Relaxed structures from a DFT study of SiH2I2 adsorbed on Si-terminated MnP-type RhSi(011) (axes b < a < c) precovered with 1.9 acac per nm²

They can include metastable forms and reference structures, such as a clean host or a free molecule. Learned potentials proposed many of the starting structures, and made any amorphous part.

A slab (C15H23I2O6Rh48Si49), relaxed in rev-vdW-DF2 with the first 48 atoms held:
143
Lattice="13.2151 0 0 -5.5688 11.9845 0 0 0 27.5" pbc="T T F"
Si 12.645 1.027 6
Si 5.431 1.414 6
Si 7.949 4.023 6
Si 0.735 4.41 6
Si 3.253 7.019 6
Si 9.255 7.406 6
Si -1.443 10.016 6
Si 4.559 10.403 6
Rh 10.353 0.718 6.726
Rh 1.421 2.201 6.726
Rh 5.657 3.714 6.726
Rh 9.94 5.197 6.726
Rh 0.961 6.71 6.726
Rh 5.244 8.194 6.726
Rh -3.735 9.707 6.726
Rh 0.548 11.19 6.726
Rh 3.475 0.243 6.992
Rh 7.711 1.756 6.992
Rh -1.221 3.239 6.992
Rh 3.015 4.752 6.992
Rh 7.298 6.235 6.992
Rh -1.681 7.748 6.992
Rh 2.602 9.231 6.992
Rh 6.838 10.744 6.992
Si 3.701 2.543 7.718
Si 9.702 2.93 7.718
Si -0.995 5.539 7.718
Si 5.006 5.926 7.718
Si 7.524 8.535 7.718
Si 0.31 8.922 7.718
Si 2.828 11.531 7.718
Si -4.386 11.918 7.718
Si 0.161 2.173 8.795
Si 6.162 2.559 8.795
Si 8.68 5.169 8.795
Si 1.466 5.556 8.795
Si 3.984 8.165 8.795
Si -3.23 8.552 8.795
Si -0.712 11.161 8.795
Si 5.289 11.548 8.795
Rh 6.848 0.35 9.521
Rh 11.084 1.863 9.521
Rh 2.152 3.346 9.521
Rh 6.388 4.859 9.521
Rh -2.544 6.343 9.521
Rh 1.692 7.856 9.521
Rh 5.975 9.339 9.521
Rh -3.004 10.852 9.521
Rh 4.236 1.403 9.706
Rh 8.444 2.925 9.735
Rh -0.474 4.393 9.732
Rh 3.732 5.91 9.705
Rh 8.052 7.391 9.72
Rh -0.964 8.906 9.716
Rh 3.369 10.389 9.701
Rh 7.579 11.934 9.771
Si 5.756 7.085 10.419
Si 1.074 10.072 10.418
Si 9.113 0.708 10.491
Si 1.926 1.102 10.499
Si 4.415 3.709 10.474
Si 10.426 4.086 10.514
Si -0.267 6.702 10.49
Si 8.234 9.708 10.498
Si 7.003 3.758 11.643
Si 9.457 6.434 11.626
Si 5.659 0.432 11.694
Si 11.675 0.758 11.686
Si 0.93 3.422 11.702
Si 2.263 6.768 11.702
Si 4.793 9.418 11.702
Si -2.45 9.774 11.69
Rh 3.314 0.174 12.144
Rh 2.446 9.138 12.134
Rh -1.443 3.155 12.236
Rh 3.015 4.537 12.223
Rh 7.165 6.099 12.186
Rh 7.713 1.557 12.26
Rh -1.681 7.553 12.254
Rh -0.201 10.118 12.348
Rh 6.856 10.538 12.271
Rh 4.511 7.112 12.358
Rh 5.042 2.629 12.456
Rh 0.32 5.629 12.496
Rh 8.823 8.597 12.463
Rh 4.116 11.578 12.475
Rh 0.645 1.168 12.614
Rh 9.19 4.146 12.81
Si -1.973 5.346 13.06
Si 9.933 1.874 13.182
Si 2.8 2.266 13.209
Si 5.208 4.976 13.193
Si 0.568 8.009 13.203
Si 6.534 8.236 13.212
Si -4.095 10.931 13.231
Si 1.831 11.221 13.204
H 7.937 5.335 13.541
H 0.713 4.057 14.598
H 5.552 1.218 14.85
C 0.975 1.907 14.79
O 2.389 2.076 14.849
O 5.342 5.044 14.947
O 6.157 8.037 14.922
H 4.645 10.119 14.902
O -3.786 10.886 14.938
O 1.505 11.097 14.929
Si 8.489 3.685 14.986
O 0.667 8.131 14.964
H -0.76 3.188 15.139
C 0.334 3.218 15.204
H 7.131 3.175 15.352
C 0.282 11.182 15.432
C 0.401 0.775 15.511
C 4.954 8.082 15.468
C 5.391 0.578 15.742
H -1.799 7.259 15.693
C -0.26 8.7 15.715
C 4.414 9.447 15.746
C -4.726 11.477 15.703
C -0.496 10.076 15.803
C 4.58 5.589 15.857
H 3.332 9.443 15.927
H 4.337 0.627 16.041
C 4.28 6.957 15.951
H 12.716 1.037 16.074
I 9.826 1.642 16.051
H 3.376 3.878 16.246
H 0.626 3.408 16.256
H 7.528 9.663 16.291
H -1.415 10.339 16.33
C -1.137 7.743 16.441
H 6.038 1.002 16.531
H 3.427 7.19 16.593
H 4.929 9.863 16.631
C 3.984 4.609 16.811
I 8.796 5.476 16.76
C 7.931 10.578 16.756
H -0.537 6.935 16.885
H -1.763 8.22 17.203
H 4.8 4.037 17.282
H -4.474 10.256 17.433
H 7.154 11.076 17.351
H 3.377 5.088 17.588

A slab (C15H23I2O6Rh48Si49), relaxed in rev-vdW-DF2 with the first 48 atoms held:
143
Lattice="13.2151 0 0 -5.5688 11.9845 0 0 0 27.5" pbc="T T F"
Si 12.645 1.027 6
Si 5.431 1.414 6
Si 7.949 4.023 6
Si 0.735 4.41 6
Si 3.253 7.019 6
Si 9.255 7.406 6
Si -1.443 10.016 6
Si 4.559 10.403 6
Rh 10.353 0.718 6.726
Rh 1.421 2.201 6.726
Rh 5.657 3.714 6.726
Rh 9.94 5.197 6.726
Rh 0.961 6.71 6.726
Rh 5.244 8.194 6.726
Rh -3.735 9.707 6.726
Rh 0.548 11.19 6.726
Rh 3.475 0.243 6.992
Rh 7.711 1.756 6.992
Rh -1.221 3.239 6.992
Rh 3.015 4.752 6.992
Rh 7.298 6.235 6.992
Rh -1.681 7.748 6.992
Rh 2.602 9.231 6.992
Rh 6.838 10.744 6.992
Si 3.701 2.543 7.718
Si 9.702 2.93 7.718
Si -0.995 5.539 7.718
Si 5.006 5.926 7.718
Si 7.524 8.535 7.718
Si 0.31 8.922 7.718
Si 2.828 11.531 7.718
Si -4.386 11.918 7.718
Si 0.161 2.173 8.795
Si 6.162 2.559 8.795
Si 8.68 5.169 8.795
Si 1.466 5.556 8.795
Si 3.984 8.165 8.795
Si -3.23 8.552 8.795
Si -0.712 11.161 8.795
Si 5.289 11.548 8.795
Rh 6.848 0.35 9.521
Rh 11.084 1.863 9.521
Rh 2.152 3.346 9.521
Rh 6.388 4.859 9.521
Rh -2.544 6.343 9.521
Rh 1.692 7.856 9.521
Rh 5.975 9.339 9.521
Rh -3.004 10.852 9.521
Rh 4.221 1.396 9.731
Rh 8.432 2.912 9.702
Rh -0.466 4.394 9.719
Rh 8.055 7.392 9.703
Rh 3.363 10.387 9.701
Rh 7.573 11.914 9.736
Rh 3.751 5.935 9.757
Rh -0.94 8.936 9.766
Si 10.455 4.087 10.418
Si 9.117 0.708 10.466
Si 1.907 1.092 10.519
Si 4.428 3.712 10.476
Si -0.275 6.71 10.491
Si 5.737 7.093 10.503
Si 8.241 9.695 10.48
Si 1.051 10.091 10.493
Si 11.707 0.753 11.643
Si 0.944 3.435 11.626
Si 5.625 0.418 11.69
Si 6.97 3.752 11.665
Si 9.492 6.404 11.691
Si 2.273 6.787 11.692
Si 4.788 9.392 11.683
Si -2.402 9.755 11.676
Rh 7.142 6.14 12.135
Rh 2.428 9.167 12.137
Rh 3.253 0.163 12.24
Rh 7.719 1.532 12.21
Rh -1.349 3.1 12.182
Rh 3.031 4.558 12.243
Rh -1.658 7.538 12.257
Rh 6.85 10.526 12.257
Rh 9.206 4.105 12.355
Rh 4.176 11.604 12.44
Rh 5.014 2.618 12.467
Rh 0.315 5.601 12.454
Rh 8.846 8.575 12.453
Rh 4.477 7.152 12.624
Rh -0.234 10.162 12.616
Rh 0.669 1.145 12.814
Si 2.727 2.353 13.069
Si 9.91 1.969 13.183
Si 5.342 4.935 13.205
Si -1.979 5.233 13.209
Si 0.589 7.934 13.215
Si 6.632 8.216 13.236
Si -4.144 10.859 13.181
Si 1.922 11.265 13.191
H -0.579 2.338 13.539
H 5.401 1.09 14.589
H 4.64 10.136 14.627
C 4.792 7.982 14.78
C 0.09 10.924 14.774
O 1.501 11.091 14.83
O 10.052 2.025 14.933
O 10.852 5.03 14.915
H 9.352 7.109 14.916
O 0.88 7.899 14.93
O 6.186 8.014 14.876
Si -0.06 0.641 14.977
O 5.465 4.919 14.957
H 3.928 0.224 15.138
C 5.023 0.251 15.196
C 4.015 6.829 15.174
H 3.127 9.334 15.175
C 4.22 9.304 15.22
H 11.806 0.091 15.317
C 9.645 5.063 15.455
C 4.381 5.522 15.471
H 2.994 7.091 15.465
C -0.493 9.788 15.482
H 3.158 3.801 15.725
C 9.091 6.421 15.738
C -0.063 8.502 15.682
C 9.289 2.566 15.846
C 8.977 3.932 15.935
H 8.003 6.412 15.881
H -1.397 10.053 16.038
I -4.256 10.594 16.016
H 5.324 0.438 16.245
H 8.089 0.857 16.246
C 3.536 4.649 16.327
H -1.032 6.693 16.271
H 4.551 9.459 16.265
H 8.118 4.159 16.569
H 9.572 6.819 16.649
C -0.637 7.613 16.734
C 8.706 1.585 16.805
I 0.206 2.406 16.776
H 2.684 5.183 16.763
H 4.15 4.21 17.13
H 9.528 1.009 17.26
H -1.422 8.116 17.312
H 0.164 7.3 17.425
H 8.111 2.062 17.591

A slab (C15H23I2O6Rh48Si49), relaxed in rev-vdW-DF2 with the first 48 atoms held:
143
Lattice="13.2151 0 0 -5.5688 11.9845 0 0 0 27.5" pbc="T T F"
Si 12.645 1.027 6
Si 5.431 1.414 6
Si 7.949 4.023 6
Si 0.735 4.41 6
Si 3.253 7.019 6
Si 9.255 7.406 6
Si -1.443 10.016 6
Si 4.559 10.403 6
Rh 10.353 0.718 6.726
Rh 1.421 2.201 6.726
Rh 5.657 3.714 6.726
Rh 9.94 5.197 6.726
Rh 0.961 6.71 6.726
Rh 5.244 8.194 6.726
Rh -3.735 9.707 6.726
Rh 0.548 11.19 6.726
Rh 3.475 0.243 6.992
Rh 7.711 1.756 6.992
Rh -1.221 3.239 6.992
Rh 3.015 4.752 6.992
Rh 7.298 6.235 6.992
Rh -1.681 7.748 6.992
Rh 2.602 9.231 6.992
Rh 6.838 10.744 6.992
Si 3.701 2.543 7.718
Si 9.702 2.93 7.718
Si -0.995 5.539 7.718
Si 5.006 5.926 7.718
Si 7.524 8.535 7.718
Si 0.31 8.922 7.718
Si 2.828 11.531 7.718
Si -4.386 11.918 7.718
Si 0.161 2.173 8.795
Si 6.162 2.559 8.795
Si 8.68 5.169 8.795
Si 1.466 5.556 8.795
Si 3.984 8.165 8.795
Si -3.23 8.552 8.795
Si -0.712 11.161 8.795
Si 5.289 11.548 8.795
Rh 6.848 0.35 9.521
Rh 11.084 1.863 9.521
Rh 2.152 3.346 9.521
Rh 6.388 4.859 9.521
Rh -2.544 6.343 9.521
Rh 1.692 7.856 9.521
Rh 5.975 9.339 9.521
Rh -3.004 10.852 9.521
Rh 4.229 1.397 9.731
Rh -0.466 4.397 9.701
Rh 8.054 7.385 9.696
Rh -0.96 8.904 9.713
Rh 3.366 10.387 9.702
Rh 7.571 11.914 9.731
Rh 8.451 2.937 9.753
Rh 3.751 5.939 9.753
Si 1.068 10.076 10.428
Si 9.123 0.712 10.486
Si 1.919 1.082 10.504
Si 4.439 3.713 10.464
Si 10.435 4.095 10.499
Si -0.273 6.699 10.489
Si 5.734 7.096 10.493
Si 8.239 9.693 10.456
Si 5.656 0.435 11.703
Si 11.696 0.781 11.691
Si 0.921 3.44 11.653
Si 6.995 3.77 11.672
Si 9.49 6.386 11.683
Si 2.275 6.801 11.699
Si 4.773 9.406 11.684
Si -2.399 9.739 11.658
Rh -1.393 3.166 12.144
Rh 7.12 6.157 12.131
Rh 2.428 9.162 12.144
Rh 3.31 0.15 12.24
Rh 7.743 1.554 12.242
Rh 3.04 4.559 12.215
Rh -1.663 7.526 12.249
Rh 6.844 10.53 12.229
Rh 8.842 8.571 12.431
Rh -0.196 10.122 12.378
Rh 5.036 2.627 12.459
Rh 0.348 5.617 12.47
Rh 4.148 11.597 12.464
Rh 0.708 1.147 12.602
Rh 9.169 4.169 12.629
Rh 4.466 7.164 12.622
Si 2.751 2.344 13.019
Si -4.148 10.875 13.053
Si 9.992 1.941 13.202
Si 5.326 4.939 13.194
Si -1.877 5.243 13.244
Si 0.549 7.988 13.204
Si 6.616 8.243 13.213
Si 1.843 11.262 13.19
H 0.364 1.438 14.44
H 9.255 7.128 14.616
H 4.569 10.14 14.609
C 9.466 4.975 14.776
C 4.763 7.987 14.75
H 5.48 1.123 14.887
O 10.211 1.943 14.938
O 5.452 4.919 14.948
O -2.346 5.069 14.874
O 6.161 8.055 14.852
O 1.478 11.07 14.916
O 0.741 8.018 14.958
H 7.765 6.287 15.161
C 8.858 6.288 15.211
C 4.007 6.829 15.19
H 3.081 9.31 15.167
C 4.174 9.299 15.206
C 8.773 3.824 15.325
H 6.108 11.851 15.256
C 0.261 11.069 15.438
C 4.366 5.521 15.467
H 2.99 7.089 15.496
Si 12.944 0.575 15.555
C 9.213 2.544 15.601
C 5.238 0.43 15.711
H 3.134 3.799 15.659
H 7.79 4.075 15.736
H 4.151 0.384 15.854
C -0.054 8.56 15.858
C -0.37 9.921 15.942
H 8.251 0.737 16.203
H -1.287 6.861 16.21
H 4.511 9.454 16.249
I -4.233 10.734 16.205
C 3.506 4.628 16.293
H 9.171 6.452 16.26
H 5.702 0.845 16.624
C 8.582 1.691 16.646
H -1.218 10.143 16.593
H 2.651 5.155 16.735
C -0.672 7.574 16.791
H 7.743 2.198 17.138
H 4.109 4.169 17.093
H 0.121 6.973 17.264
H 9.344 1.445 17.406
I -0.481 2.097 17.506
H -1.282 8.049 17.568

A slab (C15H23I2O6Rh48Si49), relaxed in rev-vdW-DF2 with the first 48 atoms held:
143
Lattice="13.2151 0 0 -5.5688 11.9845 0 0 0 27.5" pbc="T T F"
Si 12.645 1.027 6
Si 5.431 1.414 6
Si 7.949 4.023 6
Si 0.735 4.41 6
Si 3.253 7.019 6
Si 9.255 7.406 6
Si -1.443 10.016 6
Si 4.559 10.403 6
Rh 10.353 0.718 6.726
Rh 1.421 2.201 6.726
Rh 5.657 3.714 6.726
Rh 9.94 5.197 6.726
Rh 0.961 6.71 6.726
Rh 5.244 8.194 6.726
Rh -3.735 9.707 6.726
Rh 0.548 11.19 6.726
Rh 3.475 0.243 6.992
Rh 7.711 1.756 6.992
Rh -1.221 3.239 6.992
Rh 3.015 4.752 6.992
Rh 7.298 6.235 6.992
Rh -1.681 7.748 6.992
Rh 2.602 9.231 6.992
Rh 6.838 10.744 6.992
Si 3.701 2.543 7.718
Si 9.702 2.93 7.718
Si -0.995 5.539 7.718
Si 5.006 5.926 7.718
Si 7.524 8.535 7.718
Si 0.31 8.922 7.718
Si 2.828 11.531 7.718
Si -4.386 11.918 7.718
Si 0.161 2.173 8.795
Si 6.162 2.559 8.795
Si 8.68 5.169 8.795
Si 1.466 5.556 8.795
Si 3.984 8.165 8.795
Si -3.23 8.552 8.795
Si -0.712 11.161 8.795
Si 5.289 11.548 8.795
Rh 6.848 0.35 9.521
Rh 11.084 1.863 9.521
Rh 2.152 3.346 9.521
Rh 6.388 4.859 9.521
Rh -2.544 6.343 9.521
Rh 1.692 7.856 9.521
Rh 5.975 9.339 9.521
Rh -3.004 10.852 9.521
Rh 4.231 1.395 9.726
Rh 8.433 2.916 9.71
Rh -0.46 4.397 9.704
Rh 8.055 7.389 9.702
Rh 3.361 10.387 9.703
Rh 7.565 11.912 9.73
Rh 3.753 5.94 9.755
Rh -0.939 8.934 9.769
Si 10.461 4.08 10.435
Si 9.123 0.711 10.48
Si 1.928 1.08 10.473
Si 4.431 3.714 10.469
Si -0.274 6.704 10.499
Si 5.74 7.092 10.497
Si 8.241 9.693 10.465
Si 1.054 10.09 10.489
Si 5.657 0.426 11.691
Si 11.691 0.798 11.711
Si 0.917 3.464 11.655
Si 6.971 3.758 11.667
Si 9.49 6.406 11.695
Si 2.261 6.785 11.689
Si 4.772 9.397 11.682
Si -2.39 9.746 11.672
Rh 7.134 6.148 12.136
Rh 2.419 9.164 12.143
Rh 3.301 0.149 12.228
Rh 7.734 1.543 12.232
Rh -1.39 3.162 12.156
Rh 3.04 4.567 12.224
Rh 6.834 10.534 12.238
Rh -1.664 7.536 12.26
Rh 9.191 4.122 12.379
Rh 0.72 1.161 12.499
Rh 5.022 2.621 12.46
Rh 0.311 5.617 12.486
Rh 8.84 8.585 12.453
Rh 4.166 11.6 12.457
Rh 4.463 7.156 12.614
Rh -0.227 10.162 12.606
Si 2.72 2.354 13.005
Si -4.17 10.903 13.03
Si 9.944 1.982 13.202
Si 5.336 4.936 13.206
Si -1.98 5.236 13.234
Si 0.589 7.941 13.231
Si 6.618 8.224 13.221
Si 1.919 11.267 13.205
H 5.364 1.111 14.585
H 4.546 10.12 14.608
C 0.04 10.938 14.747
C 4.753 7.968 14.751
O 1.452 11.091 14.837
H 6.304 11.742 14.798
O 10.826 5.062 14.941
H 9.322 7.147 14.867
O 6.154 8.043 14.857
O 10.045 1.999 14.973
O 5.482 4.924 14.953
O 0.844 7.929 14.955
H 3.88 0.245 15.1
C 4.975 0.265 15.175
C 4.013 6.81 15.215
H 3.062 9.285 15.17
C 4.156 9.278 15.205
C 9.56 5.077 15.35
C -0.577 9.803 15.427
C 4.396 5.511 15.491
H 2.996 7.062 15.531
C 9.005 6.431 15.647
H 3.231 3.75 15.723
C 8.833 3.944 15.741
H 7.912 6.437 15.733
C -0.14 8.524 15.661
C 9.159 2.58 15.756
H -1.512 10.065 15.93
Si 12.469 0.101 16.121
H 7.937 0.868 16.093
I 0.228 2.355 16.066
H 5.262 0.437 16.231
H -1.136 6.721 16.224
H 7.898 4.185 16.251
C 3.57 4.606 16.337
H 4.488 9.431 16.251
I -4.518 10.426 16.52
H 9.445 6.786 16.597
C 8.457 1.647 16.681
C -0.749 7.639 16.697
H 2.7 5.116 16.769
H 4.188 4.184 17.147
H -1.55 8.145 17.25
H 11.536 0.01 17.278
H 9.204 1.119 17.297
H 7.745 2.161 17.338
H 0.029 7.327 17.413

A slab (C15H23I2O6Rh48Si49), relaxed in rev-vdW-DF2 with the first 48 atoms held:
143
Lattice="13.2151 0 0 -5.5688 11.9845 0 0 0 27.5" pbc="T T F"
Si 12.645 1.027 6
Si 5.431 1.414 6
Si 7.949 4.023 6
Si 0.735 4.41 6
Si 3.253 7.019 6
Si 9.255 7.406 6
Si -1.443 10.016 6
Si 4.559 10.403 6
Rh 10.353 0.718 6.726
Rh 1.421 2.201 6.726
Rh 5.657 3.714 6.726
Rh 9.94 5.197 6.726
Rh 0.961 6.71 6.726
Rh 5.244 8.194 6.726
Rh -3.735 9.707 6.726
Rh 0.548 11.19 6.726
Rh 3.475 0.243 6.992
Rh 7.711 1.756 6.992
Rh -1.221 3.239 6.992
Rh 3.015 4.752 6.992
Rh 7.298 6.235 6.992
Rh -1.681 7.748 6.992
Rh 2.602 9.231 6.992
Rh 6.838 10.744 6.992
Si 3.701 2.543 7.718
Si 9.702 2.93 7.718
Si -0.995 5.539 7.718
Si 5.006 5.926 7.718
Si 7.524 8.535 7.718
Si 0.31 8.922 7.718
Si 2.828 11.531 7.718
Si -4.386 11.918 7.718
Si 0.161 2.173 8.795
Si 6.162 2.559 8.795
Si 8.68 5.169 8.795
Si 1.466 5.556 8.795
Si 3.984 8.165 8.795
Si -3.23 8.552 8.795
Si -0.712 11.161 8.795
Si 5.289 11.548 8.795
Rh 6.848 0.35 9.521
Rh 11.084 1.863 9.521
Rh 2.152 3.346 9.521
Rh 6.388 4.859 9.521
Rh -2.544 6.343 9.521
Rh 1.692 7.856 9.521
Rh 5.975 9.339 9.521
Rh -3.004 10.852 9.521
Rh 4.24 1.398 9.703
Rh -0.461 4.398 9.706
Rh 3.741 5.919 9.73
Rh 8.054 7.387 9.726
Rh -0.963 8.909 9.713
Rh 3.361 10.389 9.702
Rh 7.556 11.907 9.712
Rh 8.454 2.943 9.774
Si 1.943 1.083 10.426
Si 1.067 10.073 10.431
Si 9.11 0.71 10.509
Si 4.417 3.702 10.476
Si 10.449 4.098 10.494
Si -0.274 6.706 10.489
Si 5.751 7.074 10.468
Si 8.254 9.701 10.48
Si 5.664 0.429 11.706
Si 11.63 0.786 11.687
Si 0.95 3.426 11.692
Si 6.992 3.747 11.677
Si 9.482 6.429 11.698
Si 2.293 6.797 11.717
Si 4.733 9.461 11.658
Si -2.432 9.763 11.699
Rh 3.312 0.152 12.137
Rh -1.392 3.169 12.151
Rh 3.006 4.557 12.238
Rh 7.122 6.141 12.223
Rh -1.664 7.54 12.248
Rh 2.432 9.16 12.157
Rh 6.845 10.558 12.227
Rh 7.726 1.548 12.275
Rh 0.663 1.133 12.361
Rh -0.199 10.12 12.374
Rh 4.992 2.6 12.478
Rh 0.34 5.619 12.471
Rh 4.537 7.154 12.491
Rh 8.841 8.628 12.49
Rh 4.125 11.613 12.503
Rh 9.168 4.172 12.604
Si 5.208 4.917 13.029
Si 6.527 8.346 13.004
Si 9.997 1.953 13.248
Si 2.71 2.233 13.189
Si -1.896 5.263 13.219
Si 0.557 7.985 13.209
Si -4.127 10.995 13.201
Si 1.833 11.232 13.24
H 9.213 7.103 14.584
C 9.426 4.942 14.739
H 0.918 4.276 14.816
H 5.448 1.124 14.869
O 2.362 2.14 14.912
O 10.841 5.074 14.851
O 1.425 11.045 14.95
O 10.241 1.958 14.975
O 0.688 8.008 14.969
O -4.059 11.107 14.969
H 7.717 6.258 15.092
C 8.812 6.261 15.172
C 1.094 2.209 15.313
C 8.783 3.81 15.402
C 0.173 11.055 15.394
C 0.287 1.105 15.633
C 0.62 3.585 15.63
H 6.681 10.228 15.599
C -5.036 11.713 15.632
C 5.166 0.42 15.672
C 9.224 2.534 15.65
H 4.075 0.398 15.776
H -0.464 3.636 15.782
C -0.168 8.557 15.798
C -0.516 9.914 15.824
H 7.827 4.067 15.87
H 12.545 1.384 16.078
H -1.412 6.866 16.127
H 8.219 0.724 16.161
H 9.097 6.427 16.23
H -1.429 10.136 16.383
C 7.262 10.79 16.358
H 1.149 3.937 16.536
H 5.613 0.808 16.605
C 8.585 1.638 16.656
C -0.822 7.588 16.725
H 7.845 10.045 16.92
H 6.567 11.315 17.024
H 7.765 2.137 17.188
H 11.098 4.504 17.216
H -0.043 7.002 17.239
H 9.34 1.32 17.396
H -1.466 8.076 17.466
Si 11.076 4.422 18.697
H -1.248 5.42 19.347
I 11.872 2.193 19.368
I 8.786 4.858 19.463
